Relaxed surfaces of HfTi2O6 (Fddd)

Miller indices refer to the conventional cell with roughly a = 5.5 Å, b = 16.5 Å, c = 9.9 Å. A slab's termination, or an adsorbate's site, needn't be the most stable one. Unless it was free, the lattice is the bulk crystal's, which may come from another functional.

A (131) slab (6 Hf, 36 O and 12 Ti atoms), relaxed in r2SCAN:
54
Lattice="5.6595 0 0 -1.7405 10.863 0 0 0 24.6287" pbc="T T F"
O 3.247 0.906 7.578
O 4.383 4.581 7.576
O -0.127 8.257 7.597
O 1.421 5.591 8.174
O 0.092 2.076 8.318
O 2.767 9.303 8.306
Ti 0.237 4.035 8.446
Hf 1.571 7.638 8.418
Ti 4.657 0.394 8.532
Hf 1.952 1.392 9.047
O 2.171 3.416 8.967
Ti 3.223 5.009 8.953
O 3.491 6.915 8.981
Ti -1.142 8.634 9.035
O -0.885 10.547 8.996
O -0.698 4.402 9.926
O 0.617 7.988 10.027
O 3.738 0.715 10.052
O 1.564 1.525 11.124
O 2.748 5.173 11.064
O 4.221 8.715 11.065
Ti 3.232 0.884 12.016
O 4.29 2.511 12.047
Hf 4.513 4.535 11.962
Ti 0.192 8.134 11.992
O -0.036 6.228 12.084
O 1.198 9.849 12.074
O 1.993 7.45 12.544
O 5.068 0.304 12.582
Ti 0.466 1.931 12.612
O 0.759 3.829 12.555
Ti 1.766 5.544 12.637
Hf 3.104 9.143 12.666
O 2.134 1.29 13.504
O 3.396 4.963 13.564
O -0.791 8.505 13.565
O -0.04 2.1 14.576
O 1.34 5.69 14.602
O 2.655 9.276 14.702
Hf 1.746 1.423 15.581
O 2.843 3.131 15.633
Ti 3.1 5.044 15.594
O 4.126 6.763 15.648
Ti -1.265 8.669 15.676
O -0.213 10.262 15.661
Ti 4.701 2.421 16.096
Hf 0.386 6.04 16.211
Ti 1.72 9.643 16.183
O 3.606 0.739 16.311
O 4.85 4.376 16.323
O 0.536 8.087 16.455
O 2.085 5.421 17.032
O 0.451 1.909 17.05
O 3.234 9.097 17.053

A (012) slab (10 Hf, 60 O and 20 Ti atoms), relaxed in r2SCAN:
90
Lattice="5.4381 0 0 -2.7191 17.0861 0 0 0 27.4056" pbc="T T F"
O 1.103 3.719 7.646
O 1.741 6.641 7.593
Ti 2.244 5.02 8.127
O 3.69 1.309 8.354
O 3.956 4.375 8.455
Hf -0.302 2.684 8.629
O -0.127 8.731 8.612
O -0.424 11.637 8.657
O -1.328 15.964 9.026
Ti -1.194 10.057 9.068
Hf 1.294 7.583 9.345
Ti 2.605 0.241 9.386
O 2.585 9.175 9.441
O 1.133 1.554 9.483
O 1.74 13.557 9.672
O 2.393 5.765 9.859
Ti 2.876 14.958 10.004
O 1.378 16.251 10.031
O -0.203 6.408 10.292
Hf 0.293 12.404 10.358
O -0.137 3.474 10.477
Ti 4.057 4.984 10.464
O -1.164 13.77 10.707
O -1.148 10.478 10.832
O 2.608 0.83 11.238
O 2.662 3.592 11.236
Ti 1.321 2.279 11.296
O 1.547 11.051 11.345
O 1.373 8.09 11.445
Ti 2.688 9.55 11.462
O 2.904 15.387 11.867
Hf 1.387 16.759 12.044
O -0.027 1.207 12.176
O 4.066 8.244 12.245
O 4.163 5.471 12.289
Ti 0.03 6.972 12.285
O 0.124 12.759 12.551
Ti -1.235 14.116 12.64
O 0.11 15.473 12.884
Hf 2.705 4.307 13.198
O 1.334 5.801 13.177
O 1.333 2.821 13.27
O 2.63 10.093 13.304
Ti 1.378 11.585 13.318
O 2.835 12.94 13.342
O 3.962 0.344 14.063
Ti -0.018 1.698 14.087
O 4.167 3.191 14.102
O 0.027 10.463 14.135
O 0.026 7.483 14.228
Hf -1.345 8.977 14.207
O -1.47 14.897 14.522
Ti -0.125 16.254 14.766
O 1.236 0.525 14.855
Ti 1.33 6.312 15.121
O 2.635 7.812 15.117
O 2.732 5.04 15.161
O 1.386 12.076 15.23
Hf 2.692 13.611 15.362
O 1.175 14.983 15.538
Ti 4.11 3.733 15.944
O -0.013 5.193 15.961
O -0.188 2.232 16.061
Ti 0.039 11.005 16.11
O -1.303 9.691 16.169
O -1.249 12.454 16.167
O 2.507 2.806 16.574
O -0.195 16.599 16.698
Ti 2.741 8.299 16.942
O 1.496 9.81 16.928
Hf 1.067 0.88 17.048
O 1.563 6.875 17.114
O 2.7 14.119 17.374
Ti 1.203 15.412 17.401
O -1.033 7.519 17.547
O 2.338 16.813 17.733
O 0.226 11.729 17.922
O 4.212 4.108 17.964
Ti -1.245 13.043 18.02
Hf 0.066 5.7 18.061
Ti 2.553 3.226 18.338
O -0.031 14.406 18.38
O 1.783 1.646 18.749
O 1.486 4.553 18.793
Hf 1.662 10.599 18.777
O 2.842 8.908 18.951
O 3.108 11.975 19.052
Ti -0.884 8.263 19.279
O -0.381 6.642 19.812
O 0.256 9.565 19.76

A (011) slab (6 Hf, 36 O and 12 Ti atoms), relaxed in r2SCAN:
54
Lattice="5.4381 0 0 0 9.5636 0 0 0 27.08" pbc="T T F"
O 2.142 1.608 7.516
O 4.656 6.39 7.516
O 4.307 3.529 8.192
O 2.491 8.31 8.192
Ti 1.43 0.154 8.281
Ti 5.368 4.936 8.281
O 1.614 4.327 8.854
O 5.183 9.109 8.854
Hf 2.781 2.669 9.116
Hf 4.016 7.451 9.116
O 1.513 1.046 9.899
O 5.285 5.828 9.899
O 4.164 1.723 10.371
O 2.634 6.505 10.371
Ti 5.341 0.297 10.79
Ti 1.457 5.079 10.79
O 2.711 3.674 11.056
O 4.086 8.456 11.056
O 0.041 4 11.79
O 1.318 8.782 11.79
Ti 4.071 2.738 12.103
Ti 2.727 7.52 12.103
O 5.336 1.283 12.43
O 1.461 6.065 12.43
O 2.74 1.823 13.195
O 4.058 6.605 13.195
Hf 1.375 0.37 13.54
Hf 5.422 5.152 13.54
O 4.058 3.699 13.885
O 2.74 8.481 13.885
O 1.461 4.24 14.649
O 5.336 9.021 14.649
Ti 2.727 2.785 14.977
Ti 4.071 7.566 14.977
O 1.318 1.522 15.29
O 0.041 6.304 15.29
O 4.086 1.848 16.024
O 2.711 6.63 16.024
Ti 5.341 0.444 16.29
Ti 1.457 5.225 16.29
O 2.634 3.799 16.709
O 4.164 8.581 16.709
O 5.285 4.476 17.181
O 1.513 9.258 17.181
Hf 4.016 2.854 17.964
Hf 2.781 7.636 17.964
O 5.183 1.196 18.225
O 1.614 5.977 18.225
Ti 1.43 0.587 18.799
Ti 5.368 5.369 18.799
O 2.491 1.994 18.888
O 4.307 6.776 18.888
O 4.656 3.915 19.564
O 2.142 8.697 19.564

A (151) slab (8 Hf, 48 O and 16 Ti atoms), relaxed in r2SCAN:
72
Lattice="5.6595 0 0 0.8722 14.4566 0 0 0 26.2558" pbc="T T F"
O 3.106 0.525 7.427
O 1.138 3.135 7.559
Hf 2.893 2.395 8.115
O 4.106 4.026 8.397
O 2.756 6.569 8.42
Ti 5.245 14.36 8.599
O 1.106 13.405 8.676
O 4.77 1.631 8.972
Ti 0.222 3.2 9.112
Ti 4.178 5.807 9.169
O 5.283 7.476 9.376
O 3.831 10.099 9.372
O 0.387 5.022 9.542
O 1.95 2.272 9.807
Hf 1.492 6.645 9.985
Ti 5.339 9.317 10.019
O 0.863 10.84 10.203
O 4.766 13.674 10.237
O 1.66 8.59 10.457
Hf 1.058 12.831 10.619
O 3.275 5.69 10.735
Ti 2.671 10.12 10.846
O 5.622 2.787 11.114
O 2.875 12.005 11.307
O 2.134 14.434 11.373
O 4.425 9.251 11.555
Ti 1.531 1.87 11.755
O 1.123 6.211 12.023
Ti 3.83 13.598 11.98
O 3.307 1.028 12.201
O 2.544 3.487 12.274
O 5.645 12.767 12.416
Hf 4.43 2.661 12.701
Ti 2.803 5.353 12.694
O 2.282 9.777 12.871
O 4.627 4.646 13.145
O 3.862 6.91 13.11
O 0.548 1.779 13.385
Ti 5.687 6.203 13.562
Hf 4.059 8.895 13.555
O 3.716 13.246 13.84
O 5.946 8.069 13.982
O 5.182 10.528 14.054
O 1.706 5.345 14.233
Ti 5.532 12.414 14.276
Ti 1.299 9.686 14.501
O 4.065 2.305 14.701
O 1.568 11.579 14.883
O 6.486 14.007 14.949
O 2.867 8.769 15.142
Ti 0.159 1.436 15.41
O 5.214 5.866 15.521
Hf 2.644 13.181 15.637
O 1.169 2.966 15.799
O 4.596 12.338 16.019
O 1.967 0.716 16.053
Ti 3.151 2.239 16.237
Hf 1.338 4.911 16.271
O 0.88 9.284 16.448
O 2.443 6.534 16.714
O 4.659 1.457 16.883
O 3.206 4.081 16.88
Ti 4.311 5.749 17.087
Ti 2.608 8.356 17.144
O 3.719 9.925 17.284
O 2.596 12.608 17.58
Ti 4.117 11.653 17.657
O 5.733 4.987 17.836
O 4.384 7.53 17.858
Hf 5.597 9.161 18.141
O 1.692 8.421 18.697
O 5.383 11.031 18.829

A (130) slab (12 Hf, 72 O and 24 Ti atoms), relaxed in r2SCAN:
108
Lattice="9.9271 0 0 0 11.5483 0 0 0 24.7303" pbc="T T F"
O 2.829 5.749 7.328
O 4.616 11.523 7.328
O 2.862 1.953 7.427
O 4.489 3.929 7.351
O 4.583 7.727 7.427
O 2.956 9.703 7.351
O 6.664 5.765 7.46
O 0.782 11.54 7.46
O 6.988 1.978 7.635
O 0.582 3.869 7.571
O 0.458 7.752 7.635
O 6.863 9.643 7.571
Ti 2.529 0.011 7.738
Hf 5.001 1.97 7.662
Ti 2.394 3.871 7.7
Ti 4.916 5.786 7.738
Hf 2.445 7.744 7.662
Ti 5.052 9.646 7.7
Hf 0.056 0.024 9.347
Ti 9.906 3.892 9.34
Hf 7.389 5.798 9.347
Ti 7.467 9.667 9.34
O 7.867 0.017 9.405
Ti 7.47 1.945 9.362
O 9.471 1.996 9.397
O 7.928 3.839 9.425
O 9.505 5.791 9.405
Ti 9.902 7.719 9.362
O 7.901 7.77 9.397
O 9.445 9.613 9.425
O 2.236 -0.001 9.535
O 2.117 3.904 9.465
O 5.21 5.773 9.535
O 5.329 9.678 9.465
O 5.252 1.962 9.55
O 2.193 7.736 9.55
O 6.895 1.937 11.299
O 0.551 7.711 11.299
O 0.511 0.044 11.382
O 0.386 3.875 11.356
O 6.934 5.818 11.382
O 7.06 9.649 11.356
Ti 2.505 0.024 11.529
O 4.487 0.08 11.513
O 2.921 1.9 11.472
Ti 4.94 1.96 11.496
Hf 2.465 3.879 11.499
O 4.571 3.882 11.5
Ti 4.941 5.798 11.529
O 2.959 5.854 11.513
Ti 2.505 7.734 11.496
O 4.524 7.674 11.472
O 2.874 9.656 11.5
Hf 4.98 9.653 11.499
Ti 9.904 0.038 13.201
Hf 7.429 1.957 13.232
O 9.534 1.954 13.23
Ti 9.904 3.876 13.234
Ti 7.468 5.812 13.201
O 9.45 5.756 13.217
Hf 0.016 7.731 13.232
O 7.838 7.728 13.23
Ti 7.469 9.65 13.234
O 7.922 11.53 13.217
O 1.971 0.018 13.349
O 7.885 3.936 13.258
O 5.475 5.792 13.349
O 9.488 9.71 13.258
O 5.349 1.961 13.375
O 1.931 3.899 13.431
O 2.096 7.735 13.375
O 5.514 9.673 13.431
O 0.246 0.062 15.195
O 0.289 3.874 15.18
O 7.199 5.837 15.195
O 7.157 9.648 15.18
O 4.542 0.045 15.325
O 7.08 1.932 15.265
O 2.964 1.997 15.305
O 4.508 3.84 15.333
O 2.903 5.819 15.325
O 0.365 7.706 15.265
O 4.481 7.771 15.305
O 2.937 9.615 15.333
Hf 2.426 0.038 15.384
Ti 4.942 1.943 15.39
Ti 2.507 3.891 15.368
Hf 5.02 5.812 15.384
Ti 2.503 7.718 15.39
Ti 4.938 9.665 15.368
Ti 9.88 0.05 16.993
Ti 7.357 1.965 17.031
Ti 7.493 5.824 16.993
Ti 0.088 7.739 17.031
Hf 0.037 3.866 17.069
O 2.024 3.858 17.095
O 5.421 9.632 17.095
Hf 7.408 9.64 17.069
O 5.546 1.967 17.16
O 1.9 7.741 17.16
O 1.7 0.07 17.27
O 7.826 3.883 17.303
O 5.745 5.845 17.27
O 9.547 9.657 17.303
O 7.793 0.087 17.402
O 9.453 1.907 17.379
O 9.58 5.861 17.402
O 7.919 7.681 17.379

A (140) slab (14 Hf, 84 O and 28 Ti atoms), relaxed in r2SCAN:
126
Lattice="9.9271 0 0 4.9636 13.6058 0 0 0 26.2718" pbc="T T F"
O 4.247 10.414 7.14
O 10.826 9.957 7.356
O 12.62 12.341 7.74
O 9.458 0.516 7.842
Ti 12.478 10.518 7.781
Hf 4.972 12.144 7.884
O 6.941 11.953 7.989
O 5.481 0.455 8.149
O 7.794 2.333 8.082
Ti 7.275 0.522 8.271
O 1.744 2.231 8.299
Ti 9.92 2.232 8.545
O 9.561 4.159 8.538
O 7.9 6.129 8.663
O 5.409 4.136 8.801
Hf 7.392 4.195 8.788
O 11.882 5.968 9.027
Ti 10.096 5.93 9.131
O 9.657 7.772 9.06
O 5.758 7.957 9.157
Hf 10.073 9.722 9.223
O 7.987 9.734 9.343
Ti 7.516 7.834 9.41
O 12.18 9.984 9.528
Ti 7.656 11.666 9.602
O 9.552 11.75 9.554
O 4.858 11.807 9.755
Ti 4.938 0.1 9.906
O 7.059 0.24 10.028
O 7.96 13.584 9.957
Hf 2.437 1.939 10.173
O 4.537 1.942 10.272
O 10.176 1.93 10.33
Ti 4.928 3.856 10.505
O 2.95 3.88 10.558
O 7.22 3.92 10.67
Ti 2.508 5.753 10.824
O 4.485 5.714 10.869
O 10.319 5.696 10.901
Hf 5.036 7.662 11.011
O 2.898 7.662 11.055
O 7.2 7.502 11.172
O 10.423 9.472 11.29
Ti 12.432 9.522 11.44
O 4.482 9.585 11.396
O 6.852 11.416 11.371
Ti 4.854 11.474 11.58
O 12.818 11.403 11.766
O 10.306 13.331 11.834
Hf 12.384 13.379 12.001
O 14.488 13.378 12.004
O 1.965 1.671 12.166
Ti 9.904 1.649 12.305
O 7.932 1.723 12.336
O 5.551 3.524 12.363
O 9.513 3.525 12.587
Ti 7.51 3.592 12.566
O 2.115 5.495 12.76
O 7.872 5.476 12.935
Hf 9.996 5.472 12.93
O 5.493 7.429 13.031
O 9.48 7.431 13.112
Ti 9.901 9.315 13.103
Ti 7.471 7.353 13.169
O 7.892 9.236 13.159
O 11.88 9.239 13.241
Hf 7.377 11.196 13.342
O 9.5 11.191 13.337
O 5.33 11.173 13.512
O 7.86 13.143 13.685
Ti 9.863 13.076 13.706
O 4.477 1.339 13.935
O 11.821 13.144 13.908
Ti 2.505 1.413 13.966
O 0.517 1.391 14.106
O 2.884 3.29 14.267
Hf 4.988 3.288 14.271
O 7.067 3.336 14.438
O 4.555 5.264 14.506
Ti 2.591 5.193 14.692
Ti 4.94 7.146 14.831
O 10.521 5.251 14.9
O 2.963 7.083 14.876
O 6.949 7.196 14.982
O 10.173 9.166 15.1
O 4.547 9.006 15.217
Hf 12.337 9.006 15.261
Ti 4.937 10.915 15.448
O 7.053 10.971 15.371
O 12.887 10.954 15.403
O 10.152 12.748 15.602
O 14.423 12.788 15.714
Ti 12.445 12.812 15.767
O 2.232 1.132 15.942
O 7.872 1.12 16
Hf 9.972 1.123 16.098
O 5.35 2.822 16.243
O 9.413 3.084 16.315
Ti 7.471 2.962 16.366
O 2.588 4.861 16.516
O 7.821 4.918 16.717
Ti 9.717 5.002 16.67
O 5.192 6.683 16.743
O 9.385 6.934 16.928
Ti 9.857 8.834 16.862
Hf 7.3 6.946 17.049
O 11.614 8.71 17.114
Ti 7.277 10.738 17.141
O 7.715 8.896 17.212
O 5.49 10.7 17.245
Hf 9.981 12.472 17.484
O 11.964 12.532 17.47
O 9.472 10.539 17.609
Ti 2.489 0.83 17.727
O 7.811 12.508 17.734
O 0.738 0.831 17.973
Ti 5.134 2.54 18.001
O 6.928 2.607 18.122
O 4.615 0.729 18.19
O 10.431 4.715 18.283
O 2.951 2.546 18.43
Hf 2.473 4.524 18.388
O 4.753 4.327 18.532
Ti 4.894 6.15 18.491
O 6.546 6.71 18.915
O 3.198 6.253 19.132
